Relaxed structures from a DFT study of Sb on Si's site in Si3N4 (P63/m)

They can include metastable forms and reference structures, such as a clean host or a free molecule. Learned potentials proposed many of the starting structures, and made any amorphous part.

A periodic cell (N96SbSi71, net moment 1 μB), relaxed in HSE06:
168
Lattice="0 -13.173 0 11.4082 -6.5865 0 -3.8027 6.5865 11.6245" pbc="T T T"
N 8.641 -15.37 0.716
Si 5.495 -14.714 0.721
Si 10.03 -14.331 0.709
Sb 2.533 -14.119 0.727
N 5.22 -12.985 0.724
N 1.393 -11.203 0.728
N 8.986 -11.194 0.715
Si -0.201 -10.502 0.725
Si 7.402 -10.496 0.722
N 0.005 -8.783 0.721
N 7.621 -8.784 0.732
N 4.832 -8.743 0.736
Si 1.594 -8.105 0.729
Si 9.217 -8.115 0.727
Si 6.245 -7.74 0.743
N 1.41 -6.382 0.728
N 9.045 -6.388 0.726
N 5.202 -4.691 0.736
Si 3.631 -3.985 0.731
N 3.971 -2.315 0.723
N 0.983 -2.218 0.727
N 10.407 -17.586 2.188
Si 7.845 -15.869 2.176
N 6.279 -15.134 2.195
N 9.983 -13.375 2.151
Si 5.186 -12.012 2.18
Si 9.815 -11.651 2.165
N 3.816 -10.958 2.18
N 6.589 -10.997 2.17
Si 4.026 -9.244 2.183
N 2.431 -8.556 2.181
N 10.04 -8.562 2.192
N 6.223 -6.803 2.2
Si 1.383 -5.436 2.183
Si 9.009 -5.443 2.182
Si 6.035 -5.085 2.193
N 0 -4.402 2.188
N 2.791 -4.422 2.18
N 7.623 -4.406 2.178
Si 0.212 -2.688 2.203
Si 2.199 -11.558 2.254
N 2.23 -13.237 2.527
N 8.64 -15.368 3.625
Si 5.395 -14.688 3.627
Si 10.016 -14.316 3.599
N 5.214 -12.964 3.628
N 8.978 -11.198 3.613
Si 7.394 -10.499 3.626
N -0.013 -8.754 3.62
N 4.825 -8.757 3.639
N 7.611 -8.787 3.643
Si 1.589 -8.108 3.635
Si 9.203 -8.112 3.643
Si 6.234 -7.747 3.647
N 1.413 -6.382 3.634
N 9.027 -6.387 3.638
N 5.178 -4.608 3.628
Si 3.589 -3.901 3.631
N 3.788 -2.174 3.636
N 1.383 -11.07 3.703
Si -0.227 -10.463 3.653
N 1.022 -2.219 3.675
Si 2.386 -1.152 3.783
N -1.433 -6.784 5.036
Si 5.179 -12.017 5.084
Si 2.2 -11.632 5.127
N 3.8 -10.977 5.093
N 6.58 -10.994 5.075
Si 4.01 -9.259 5.086
N 2.431 -8.544 5.088
N 6.193 -6.79 5.09
Si 1.381 -5.434 5.085
Si 8.984 -5.433 5.089
Si -1.602 -5.062 5.065
Si 6.006 -5.066 5.083
N -0.007 -4.406 5.099
N 2.782 -4.407 5.084
N 7.598 -4.399 5.073
Si 0.203 -2.694 5.117
Si 7.809 -2.685 5.067
N -1.375 -1.975 5.099
N 6.225 -1.973 5.078
N -1.028 2.182 5.097
N 2.365 -0.189 5.204
N 8.619 -15.365 6.511
N 5.214 -12.969 6.535
N 8.971 -11.18 6.506
Si 7.385 -10.488 6.525
N -0.009 -8.775 6.519
N 4.819 -8.764 6.536
N 7.6 -8.774 6.543
Si 1.588 -8.104 6.536
Si 9.196 -8.105 6.546
Si -1.397 -7.744 6.464
Si 6.218 -7.739 6.54
N 1.411 -6.38 6.539
N 9.017 -6.38 6.541
N 5.169 -4.612 6.532
Si 3.584 -3.909 6.539
Si 5.389 -1.521 6.532
N 1.368 -11.182 6.577
Si -0.219 -10.491 6.55
N 1.017 -2.192 6.569
N 3.794 -2.193 6.552
Si 2.409 -1.157 6.612
N -1.441 -6.777 7.873
Si 5.182 -12.019 7.988
N 3.799 -10.981 7.996
N 6.576 -10.988 7.978
Si 4.012 -9.265 7.985
N 2.426 -8.556 7.988
N 6.179 -6.786 7.985
Si 1.375 -5.431 7.99
Si 6.006 -5.065 7.982
Si -1.605 -5.048 7.955
N -0.006 -4.395 7.998
N 2.78 -4.413 7.992
N 7.598 -4.405 7.971
Si 0.204 -2.68 8.014
Si 7.807 -2.694 7.962
N -1.372 -1.958 7.998
N 6.227 -1.979 7.979
N 2.388 -0.2 8.043
Si -2.421 1.153 7.994
Si 2.205 1.526 8.019
N -1.022 2.181 8.004
Si -1.417 -7.739 9.294
Si 7.378 -10.461 9.422
N -0.014 -8.76 9.437
N 4.838 -8.777 9.428
N 7.593 -8.752 9.445
Si 1.594 -8.102 9.44
Si 6.215 -7.727 9.435
N 1.412 -6.378 9.445
N 5.176 -4.616 9.437
N -2.422 -4.486 9.379
Si 3.592 -3.916 9.442
N 3.807 -2.202 9.447
Si -2.213 -1.52 9.447
Si 5.399 -1.526 9.436
N -2.391 0.205 9.446
N 5.225 0.2 9.438
N -2.782 4.369 9.404
N 1.022 -2.175 9.46
Si 2.43 -1.163 9.472
N 1.377 1.984 9.472
Si -0.214 2.686 9.456
N -1.569 -6.652 10.55
Si -1.604 -4.973 10.826
Si 5.206 -12.029 10.894
N 3.822 -10.992 10.894
N 6.603 -10.998 10.887
Si 4.044 -9.28 10.88
N 2.478 -8.546 10.872
N 6.181 -6.789 10.89
Si 1.383 -5.426 10.893
Si 6.013 -5.066 10.888
N 0.012 -4.373 10.907
N 2.788 -4.412 10.898
N 7.606 -4.402 10.883
Si 0.222 -2.659 10.913
Si 7.817 -2.688 10.875
N -1.372 -1.97 10.903
N 6.237 -1.976 10.886
N 2.421 -0.216 10.913
Si -2.421 1.151 10.897
Si 2.233 1.503 10.904
N -1.012 2.165 10.906

A periodic cell (N96SbSi71, charge +1), relaxed in HSE06:
168
Lattice="0 -13.173 0 11.4082 -6.5865 0 -3.8027 6.5865 11.6245" pbc="T T T"
N 8.645 -15.372 0.722
Si 5.505 -14.699 0.724
Sb 2.489 -14.279 0.727
Si 10.034 -14.336 0.719
N 5.128 -12.991 0.725
N 1.386 -11.208 0.728
N 8.981 -11.208 0.72
Si -0.214 -10.501 0.727
Si 7.398 -10.505 0.723
N 0.007 -8.789 0.725
N 7.61 -8.792 0.728
N 4.828 -8.732 0.732
Si 1.593 -8.108 0.729
Si 9.199 -8.119 0.727
Si 6.245 -7.738 0.735
N 1.411 -6.384 0.728
N 9.036 -6.392 0.727
N 5.211 -4.684 0.733
Si 3.635 -4.022 0.73
N 3.972 -2.323 0.726
N 0.927 -2.244 0.727
N 10.402 -17.592 2.185
Si 7.852 -15.865 2.183
N 6.285 -15.12 2.192
N 9.992 -13.387 2.166
Si 5.175 -12.01 2.186
Si 9.805 -11.668 2.173
Si 2.213 -11.54 2.225
N 6.588 -11.015 2.17
N 3.818 -10.943 2.178
Si 4.028 -9.227 2.183
N 2.427 -8.561 2.182
N 10.02 -8.568 2.192
N 6.226 -6.802 2.194
Si 1.378 -5.443 2.184
Si 9.002 -5.446 2.184
Si 6.042 -5.086 2.195
N -0.008 -4.413 2.194
N 2.787 -4.422 2.178
N 7.624 -4.401 2.182
Si 0.171 -2.708 2.22
N 2.379 -13.267 2.357
N 8.644 -15.364 3.636
Si 5.405 -14.685 3.631
Si 10.028 -14.323 3.621
N 5.204 -12.964 3.631
N 8.976 -11.206 3.621
Si -0.226 -10.479 3.648
Si 7.392 -10.506 3.629
N -0.002 -8.77 3.63
N 7.604 -8.793 3.641
N 4.824 -8.748 3.639
Si 1.592 -8.108 3.639
Si 9.19 -8.112 3.646
Si 6.235 -7.744 3.646
N 1.414 -6.383 3.636
N 9.022 -6.387 3.64
N 5.185 -4.61 3.628
Si 3.597 -3.912 3.632
N 1.018 -2.179 3.644
N 3.798 -2.183 3.612
N 1.375 -11.141 3.671
Si 2.414 -1.153 3.73
Si 5.181 -12.015 5.088
Si 2.208 -11.63 5.115
N 3.803 -10.973 5.087
N 6.582 -10.998 5.08
Si 4.015 -9.255 5.088
N 2.429 -8.554 5.089
N -1.414 -6.783 5.062
N 6.201 -6.788 5.09
Si 1.383 -5.43 5.085
Si 8.986 -5.434 5.091
Si -1.594 -5.06 5.072
Si 6.014 -5.064 5.088
N 0.001 -4.39 5.087
N 2.785 -4.404 5.081
N 7.605 -4.393 5.084
Si 0.207 -2.677 5.106
Si 7.818 -2.68 5.079
N -1.375 -1.972 5.094
N 6.231 -1.97 5.08
N 2.379 -0.188 5.142
N -1.023 2.18 5.096
N 8.624 -15.349 6.527
N 5.21 -12.968 6.536
N 8.977 -11.188 6.518
Si -0.216 -10.49 6.549
Si 7.389 -10.491 6.53
N -0.004 -8.774 6.54
N 4.823 -8.759 6.537
N 7.604 -8.777 6.541
Si 1.592 -8.103 6.539
Si 9.196 -8.105 6.545
Si -1.386 -7.737 6.5
Si 6.225 -7.737 6.54
N 1.409 -6.378 6.537
N 9.019 -6.38 6.544
N 5.175 -4.611 6.537
Si 3.59 -3.909 6.538
N 3.799 -2.191 6.535
Si 5.393 -1.519 6.533
N 1.371 -11.188 6.562
N 1.021 -2.176 6.553
Si 2.419 -1.151 6.577
N -1.425 -6.775 7.936
Si 5.182 -12.02 7.989
N 3.803 -10.977 7.993
N 6.583 -10.996 7.983
Si 4.018 -9.263 7.986
N 2.429 -8.554 7.992
N 6.195 -6.786 7.989
Si 1.379 -5.428 7.986
Si 6.012 -5.064 7.988
Si -1.596 -5.044 7.965
N 0 -4.388 7.995
N 2.781 -4.411 7.989
N 7.605 -4.391 7.988
Si 0.21 -2.671 8.002
Si 7.812 -2.678 7.974
N -1.373 -1.968 7.995
N 6.229 -1.974 7.984
N 2.396 -0.198 8.016
Si -2.421 1.156 7.995
Si 2.211 1.527 8.006
N -1.02 2.185 8.005
Si -1.389 -7.739 9.348
Si 7.379 -10.478 9.43
N 4.842 -8.776 9.432
N 7.604 -8.77 9.445
Si 1.603 -8.098 9.441
Si 6.226 -7.736 9.436
N 1.402 -6.376 9.443
N -2.427 -4.554 9.409
N 5.174 -4.623 9.442
Si 3.59 -3.921 9.442
N 1.022 -2.164 9.449
N 3.801 -2.207 9.44
Si -2.211 -1.521 9.444
Si 5.387 -1.525 9.433
N -2.388 0.203 9.445
N 5.218 0.199 9.44
N -2.785 4.408 9.435
N -0.004 -8.768 9.465
Si 2.432 -1.158 9.454
N 1.381 1.98 9.464
Si -0.207 2.676 9.454
N -1.424 -6.68 10.721
Si 5.199 -12.032 10.896
N 3.822 -10.987 10.895
N 6.6 -11.006 10.893
Si 4.05 -9.278 10.885
N 2.483 -8.533 10.88
N 6.19 -6.801 10.895
Si 1.372 -5.424 10.888
Si 6.002 -5.083 10.891
Si -1.59 -4.953 10.855
N 0.015 -4.357 10.904
N 2.786 -4.428 10.901
N 7.597 -4.413 10.882
Si 7.776 -2.709 10.859
Si 0.225 -2.641 10.905
N -1.376 -1.974 10.901
N 6.217 -1.982 10.886
N 2.423 -0.215 10.901
Si -2.425 1.143 10.896
Si 2.239 1.502 10.895
N -1.016 2.166 10.906

A periodic cell (N96SbSi71, charge -3), relaxed in HSE06:
168
Lattice="0 -13.173 0 11.4082 -6.5865 0 -3.8027 6.5865 11.6245" pbc="T T T"
Sb 0.656 -0.278 0.648
N 8.63 -15.372 0.73
Si 5.326 -14.724 0.73
Si 9.998 -14.322 0.734
N 5.241 -12.979 0.718
N 8.946 -11.227 0.742
N 1.435 -11.017 0.678
Si -0.211 -10.444 0.705
N 7.579 -8.813 0.74
N -0.012 -8.74 0.726
N 4.809 -8.669 0.712
Si 9.169 -8.158 0.715
Si 1.59 -8.09 0.726
Si 6.249 -7.725 0.725
N 1.388 -6.375 0.724
N 8.937 -6.409 0.724
N 5.162 -4.735 0.727
Si 3.601 -3.867 0.733
N 0.926 -2.361 0.704
N 3.883 -2.281 0.74
Si 7.325 -10.543 0.785
N 3.766 -10.845 2.139
N 10.39 -17.579 2.153
Si 7.812 -15.848 2.187
N 6.267 -15.131 2.194
N 9.966 -13.391 2.192
Si 4.819 -12.208 2.232
Si 2.223 -11.669 2.181
Si 9.787 -11.667 2.189
N 6.491 -11.018 2.201
Si 4.025 -9.194 2.167
N 10.023 -8.584 2.18
N 2.433 -8.486 2.182
N 6.239 -6.802 2.196
Si 1.384 -5.441 2.189
Si 8.978 -5.44 2.166
Si 6.014 -5.084 2.17
N 2.788 -4.451 2.195
N -0.023 -4.44 2.227
N 7.609 -4.395 2.187
Si 0.225 -2.732 2.178
N 3.072 -13.098 2.484
Si 10.024 -14.329 3.647
N 1.355 -11.188 3.636
N 8.955 -11.209 3.638
Si -0.212 -10.497 3.623
Si 7.337 -10.528 3.599
N -0.002 -8.778 3.631
N 4.815 -8.715 3.642
Si 1.591 -8.101 3.638
Si 9.194 -8.121 3.625
Si 6.244 -7.745 3.642
N 9.028 -6.386 3.625
N 5.185 -4.645 3.633
Si 3.602 -3.917 3.622
N 1.079 -2.133 3.59
Si 2.561 -1.102 3.579
N 8.642 -15.371 3.651
Si 5.447 -14.713 3.652
N 5.368 -12.997 3.718
N 7.607 -8.798 3.653
N 1.391 -6.385 3.653
N 3.863 -2.227 3.699
Si 0.256 -2.637 5.048
Si 5.218 -12.029 5.102
Si 2.22 -11.684 5.058
N 3.817 -10.994 5.073
N 6.579 -10.961 5.11
Si 4.018 -9.274 5.076
N 2.431 -8.56 5.091
N -1.407 -6.783 5.099
N 6.218 -6.792 5.098
Si 1.377 -5.422 5.09
Si 8.997 -5.437 5.077
Si 6.019 -5.069 5.084
Si -1.59 -5.049 5.076
N 0.007 -4.362 5.075
N 2.791 -4.421 5.089
N 7.616 -4.404 5.091
Si 7.837 -2.691 5.105
N -1.351 -1.956 5.075
N 6.256 -2.008 5.122
N 2.393 -0.226 5.117
N -1.021 2.183 5.083
N 1.382 -11.201 6.527
N 8.985 -11.19 6.529
Si -0.202 -10.495 6.537
Si 7.402 -10.485 6.538
N 0.001 -8.776 6.535
N 4.82 -8.76 6.538
Si 1.593 -8.105 6.543
Si 9.214 -8.101 6.528
Si 6.228 -7.742 6.543
N 1.4 -6.378 6.543
N 9.03 -6.376 6.534
N 5.176 -4.623 6.537
Si 3.59 -3.911 6.539
N 1.029 -2.178 6.536
Si 5.403 -1.529 6.546
Si 2.429 -1.154 6.543
N 8.639 -15.355 6.555
N 5.238 -12.973 6.565
N 7.619 -8.769 6.551
Si -1.379 -7.729 6.567
N 3.809 -2.198 6.56
Si 5.193 -12.02 8.004
N 3.806 -10.979 7.991
N 6.589 -10.985 7.993
Si 4.006 -9.26 7.992
N 2.422 -8.552 7.997
N -1.438 -6.786 8.013
N 6.189 -6.789 7.992
Si 1.374 -5.433 8.003
Si -1.599 -5.06 7.988
Si 6.011 -5.063 7.993
N -0.002 -4.389 7.98
N 2.776 -4.412 7.99
N 7.605 -4.391 7.981
Si 0.213 -2.675 7.981
Si 7.825 -2.67 8.01
N -1.365 -1.956 7.98
N 6.23 -1.985 7.999
N 2.399 -0.195 7.992
Si -2.413 1.164 7.988
Si 2.206 1.528 7.989
N -1.011 2.183 7.992
Si 7.388 -10.462 9.439
N -0.023 -8.753 9.444
N 4.824 -8.77 9.435
N 7.596 -8.75 9.446
Si 6.206 -7.733 9.448
N 5.151 -4.639 9.434
N -2.409 -4.485 9.4
N 3.782 -2.201 9.417
N 1.011 -2.143 9.426
Si -2.21 -1.514 9.434
Si 5.375 -1.544 9.443
Si 2.424 -1.147 9.434
N -2.394 0.204 9.427
N 1.371 1.982 9.444
Si 1.577 -8.1 9.469
Si -1.415 -7.7 9.544
N 1.402 -6.372 9.45
Si 3.575 -3.916 9.454
N 5.232 0.194 9.453
Si -0.223 2.702 9.47
N -2.802 4.395 9.469
Si -1.541 -4.954 10.843
N 7.568 -4.462 10.849
Si 5.184 -12.024 10.904
N 3.803 -10.981 10.892
N 6.556 -10.94 10.887
Si 4.004 -9.26 10.898
N 2.455 -8.531 10.888
N 6.141 -6.802 10.902
N -1.503 -6.642 10.864
Si 1.384 -5.442 10.933
Si 5.97 -5.079 10.904
N 2.781 -4.409 10.9
N 0.05 -4.332 10.869
Si 7.762 -2.751 10.893
Si 0.227 -2.627 10.895
N 6.125 -2.118 10.872
N -1.369 -1.936 10.889
N 2.433 -0.209 10.878
Si -2.422 1.149 10.891
Si 2.206 1.512 10.903
N -1.022 2.144 10.894

A periodic cell (N96SbSi71, charge -1), relaxed in HSE06:
168
Lattice="0 -13.173 0 11.4082 -6.5865 0 -3.8027 6.5865 11.6245" pbc="T T T"
N 8.689 -15.475 0.727
Si 10.042 -14.347 0.727
Sb 6.812 -13.781 0.725
N 5.041 -12.791 0.725
N 1.351 -11.199 0.727
N 8.979 -11.171 0.726
Si -0.224 -10.502 0.727
Si 7.374 -10.486 0.724
N 0.006 -8.788 0.726
N 7.595 -8.78 0.726
N 4.806 -8.749 0.725
Si 1.581 -8.077 0.728
Si 9.2 -8.137 0.726
Si 6.217 -7.742 0.725
N 1.366 -6.368 0.728
N 9.047 -6.412 0.726
N 5.173 -4.653 0.727
Si 3.603 -3.842 0.727
N 3.729 -2.227 0.727
N 0.947 -2.115 0.728
Si 2.477 -1.194 0.727
N 10.384 -17.591 2.187
Si 7.896 -15.959 2.242
N 2.375 -13.363 2.183
N 9.966 -13.391 2.178
Si 5.083 -11.928 2.191
Si 2.17 -11.659 2.184
Si 9.816 -11.648 2.176
N 6.558 -10.976 2.186
N 3.726 -10.905 2.215
Si 3.986 -9.212 2.181
N 10.011 -8.583 2.194
N 2.42 -8.499 2.179
N 6.196 -6.807 2.182
Si 9.007 -5.477 2.184
Si 1.387 -5.421 2.184
Si 5.999 -5.082 2.168
N 2.8 -4.453 2.188
N 7.617 -4.463 2.194
N -0.005 -4.39 2.186
Si 0.209 -2.665 2.172
N 6.422 -15.092 2.258
Si 5.421 -14.678 3.581
Si 10.047 -14.336 3.645
N 5.188 -12.942 3.608
N 1.354 -11.203 3.646
N 8.971 -11.213 3.631
Si -0.221 -10.494 3.645
Si 7.387 -10.502 3.635
N 0.017 -8.782 3.63
N 7.599 -8.788 3.648
N 4.813 -8.748 3.633
Si 1.593 -8.089 3.642
Si 9.194 -8.124 3.644
Si 6.224 -7.743 3.636
N 1.382 -6.375 3.643
N 9.032 -6.399 3.648
N 5.189 -4.612 3.63
Si 3.597 -3.905 3.615
N 1.027 -2.176 3.63
N 3.83 -2.192 3.638
Si 2.442 -1.154 3.61
N 8.723 -15.439 3.676
Si 5.176 -12.023 5.078
Si 2.206 -11.658 5.086
N 3.798 -10.976 5.088
N 6.582 -11.002 5.086
Si 4.01 -9.261 5.081
N 2.431 -8.547 5.09
N -1.412 -6.793 5.09
N 6.202 -6.79 5.086
Si 1.381 -5.425 5.088
Si 8.989 -5.435 5.093
Si -1.591 -5.067 5.085
Si 6.016 -5.063 5.082
N -0.002 -4.388 5.088
N 2.788 -4.41 5.08
N 7.608 -4.394 5.096
Si 0.22 -2.673 5.08
Si 7.828 -2.676 5.101
N -1.373 -1.981 5.094
N 6.251 -1.947 5.072
N 2.398 -0.208 5.081
N -1.016 2.168 5.1
N 5.21 -12.972 6.531
N 1.378 -11.203 6.543
N 8.979 -11.207 6.536
Si -0.207 -10.498 6.549
Si 7.393 -10.503 6.536
N 0.007 -8.782 6.536
N 4.826 -8.764 6.525
N 7.606 -8.785 6.543
Si 9.199 -8.108 6.543
Si -1.374 -7.742 6.55
Si 6.226 -7.742 6.536
N 1.406 -6.378 6.541
N 9.015 -6.383 6.545
N 5.177 -4.618 6.537
Si 3.592 -3.911 6.531
N 1.024 -2.175 6.538
N 3.809 -2.197 6.537
Si 5.404 -1.525 6.521
Si 2.43 -1.154 6.531
N 8.632 -15.35 6.553
Si 1.599 -8.103 6.552
Si 5.183 -12.025 7.983
N 3.805 -10.981 7.984
N 6.586 -11.007 7.982
Si 4.022 -9.264 7.979
N 2.447 -8.53 8.001
N -1.403 -6.794 7.999
N 6.192 -6.792 7.99
Si 1.375 -5.434 7.995
Si -1.596 -5.072 7.993
Si 6.014 -5.064 7.991
N -0.004 -4.389 7.986
N 2.78 -4.413 7.984
N 7.604 -4.389 7.992
Si 0.211 -2.674 7.987
Si 7.824 -2.672 8.004
N -1.371 -1.964 7.994
N 6.232 -1.981 7.981
N 2.399 -0.205 7.987
Si -2.42 1.162 7.995
Si 2.213 1.521 7.996
N -1.013 2.176 8
Si 7.383 -10.495 9.436
N 4.92 -8.853 9.402
N 0.027 -8.778 9.439
N 7.622 -8.782 9.448
Si 6.244 -7.749 9.435
N -2.449 -4.617 9.432
N 5.168 -4.626 9.445
Si 3.584 -3.914 9.437
N 1.011 -2.161 9.439
N 3.797 -2.201 9.429
Si -2.209 -1.503 9.442
Si 5.391 -1.539 9.43
Si 2.422 -1.156 9.437
N -2.42 0.211 9.439
N 5.228 0.186 9.43
N 1.387 1.974 9.448
Si 1.618 -8.09 9.494
Si -1.36 -7.741 9.469
N 1.386 -6.354 9.465
Si -0.204 2.681 9.465
N -2.776 4.41 9.453
Si 4.092 -9.373 10.836
N 2.62 -8.505 10.817
N 3.814 -11.05 10.885
N 6.581 -11.005 10.893
N -1.428 -6.776 10.897
N 6.163 -6.804 10.901
Si 1.28 -5.342 10.882
Si -1.632 -5.073 10.894
Si 6.013 -5.061 10.901
N 2.755 -4.389 10.887
N 7.601 -4.39 10.894
N -0.077 -4.318 10.86
Si 7.814 -2.664 10.909
Si 0.184 -2.626 10.892
N 6.208 -1.996 10.883
N -1.382 -1.913 10.902
N 2.393 -0.221 10.892
Si 5.204 1.109 10.893
Si -2.416 1.166 10.897
Si 2.196 1.504 10.909
N -1.002 2.133 10.891

A periodic cell (N96SbSi71, charge +1), relaxed in HSE06:
168
Lattice="0 -13.173 0 11.4082 -6.5865 0 -3.8027 6.5865 11.6245" pbc="T T T"
N 8.644 -15.37 0.721
Si 5.504 -14.697 0.723
Sb 2.488 -14.277 0.725
Si 10.033 -14.334 0.717
N 5.127 -12.989 0.724
N 1.384 -11.206 0.726
N 8.979 -11.206 0.719
Si -0.216 -10.499 0.725
Si 7.396 -10.503 0.722
N 0.006 -8.787 0.724
N 7.608 -8.79 0.727
N 4.826 -8.73 0.731
Si 1.591 -8.106 0.728
Si 9.197 -8.117 0.726
Si 6.243 -7.736 0.734
N 1.409 -6.382 0.727
N 9.034 -6.39 0.726
N 5.209 -4.682 0.732
Si 3.634 -4.02 0.729
N 3.97 -2.321 0.725
N 0.925 -2.242 0.726
N 10.401 -17.59 2.184
Si 7.851 -15.863 2.182
N 6.283 -15.119 2.191
N 9.99 -13.385 2.165
Si 5.173 -12.008 2.185
Si 9.803 -11.666 2.172
Si 2.211 -11.538 2.224
N 6.586 -11.013 2.169
N 3.816 -10.941 2.177
Si 4.027 -9.225 2.182
N 2.425 -8.559 2.181
N 10.018 -8.566 2.191
N 6.224 -6.8 2.193
Si 1.377 -5.441 2.183
Si 9 -5.444 2.183
Si 6.04 -5.084 2.194
N -0.01 -4.411 2.193
N 2.786 -4.42 2.177
N 7.622 -4.399 2.181
Si 0.169 -2.706 2.219
N 2.377 -13.265 2.356
N 8.643 -15.363 3.634
Si 5.404 -14.683 3.63
Si 10.026 -14.321 3.62
N 5.202 -12.962 3.63
N 8.974 -11.204 3.62
Si -0.228 -10.477 3.647
Si 7.39 -10.504 3.627
N -0.004 -8.768 3.629
N 7.602 -8.791 3.64
N 4.822 -8.746 3.638
Si 1.59 -8.106 3.637
Si 9.188 -8.11 3.645
Si 6.233 -7.742 3.645
N 1.413 -6.381 3.635
N 9.02 -6.385 3.639
N 5.183 -4.608 3.627
Si 3.596 -3.91 3.63
N 1.017 -2.177 3.643
N 3.797 -2.181 3.611
N 1.374 -11.139 3.67
Si 2.413 -1.151 3.728
Si 5.179 -12.013 5.087
Si 2.206 -11.628 5.114
N 3.801 -10.971 5.086
N 6.58 -10.996 5.078
Si 4.013 -9.253 5.087
N 2.427 -8.552 5.088
N -1.415 -6.781 5.061
N 6.199 -6.786 5.089
Si 1.381 -5.428 5.084
Si 8.984 -5.432 5.09
Si -1.596 -5.058 5.071
Si 6.012 -5.062 5.087
N -0.001 -4.388 5.086
N 2.783 -4.402 5.08
N 7.603 -4.391 5.083
Si 0.205 -2.675 5.105
Si 7.816 -2.679 5.078
N -1.376 -1.97 5.093
N 6.23 -1.968 5.079
N 2.377 -0.186 5.141
N -1.025 2.182 5.095
N 8.622 -15.347 6.526
N 5.208 -12.966 6.535
N 8.975 -11.186 6.517
Si -0.218 -10.488 6.548
Si 7.387 -10.489 6.529
N -0.006 -8.772 6.539
N 4.821 -8.757 6.536
N 7.602 -8.775 6.54
Si 1.59 -8.101 6.537
Si 9.195 -8.103 6.544
Si -1.388 -7.735 6.498
Si 6.223 -7.735 6.539
N 1.407 -6.376 6.536
N 9.017 -6.378 6.543
N 5.174 -4.609 6.536
Si 3.589 -3.907 6.537
N 3.798 -2.189 6.534
Si 5.392 -1.517 6.532
N 1.369 -11.186 6.561
N 1.019 -2.174 6.551
Si 2.418 -1.149 6.576
N -1.427 -6.773 7.935
Si 5.181 -12.018 7.988
N 3.801 -10.975 7.992
N 6.581 -10.994 7.981
Si 4.016 -9.261 7.985
N 2.428 -8.552 7.991
N 6.193 -6.784 7.988
Si 1.377 -5.426 7.985
Si 6.01 -5.062 7.986
Si -1.597 -5.042 7.963
N -0.002 -4.386 7.994
N 2.78 -4.409 7.988
N 7.604 -4.389 7.987
Si 0.208 -2.669 8.001
Si 7.81 -2.677 7.972
N -1.374 -1.966 7.994
N 6.227 -1.972 7.982
N 2.395 -0.196 8.014
Si -2.422 1.158 7.993
Si 2.21 1.529 8.005
N -1.022 2.187 8.003
Si -1.391 -7.737 9.347
Si 7.378 -10.476 9.429
N 4.84 -8.774 9.43
N 7.602 -8.768 9.444
Si 1.602 -8.096 9.44
Si 6.224 -7.734 9.435
N 1.4 -6.374 9.441
N -2.429 -4.552 9.408
N 5.172 -4.621 9.44
Si 3.589 -3.919 9.441
N 1.02 -2.162 9.448
N 3.799 -2.205 9.439
Si -2.213 -1.519 9.443
Si 5.385 -1.523 9.432
N -2.39 0.205 9.444
N 5.216 0.201 9.438
N -2.787 4.41 9.433
N -0.006 -8.766 9.464
Si 2.43 -1.156 9.453
N 1.38 1.982 9.463
Si -0.208 2.678 9.453
N -1.426 -6.678 10.719
Si 5.198 -12.03 10.894
N 3.82 -10.985 10.894
N 6.598 -11.004 10.891
Si 4.049 -9.276 10.883
N 2.481 -8.531 10.879
N 6.188 -6.799 10.894
Si 1.371 -5.422 10.887
Si 6.001 -5.081 10.89
Si -1.591 -4.951 10.854
N 0.014 -4.355 10.903
N 2.784 -4.426 10.9
N 7.595 -4.411 10.88
Si 7.774 -2.707 10.858
Si 0.223 -2.639 10.904
N -1.377 -1.972 10.9
N 6.215 -1.98 10.885
N 2.422 -0.213 10.9
Si -2.427 1.145 10.895
Si 2.238 1.504 10.894
N -1.018 2.167 10.905
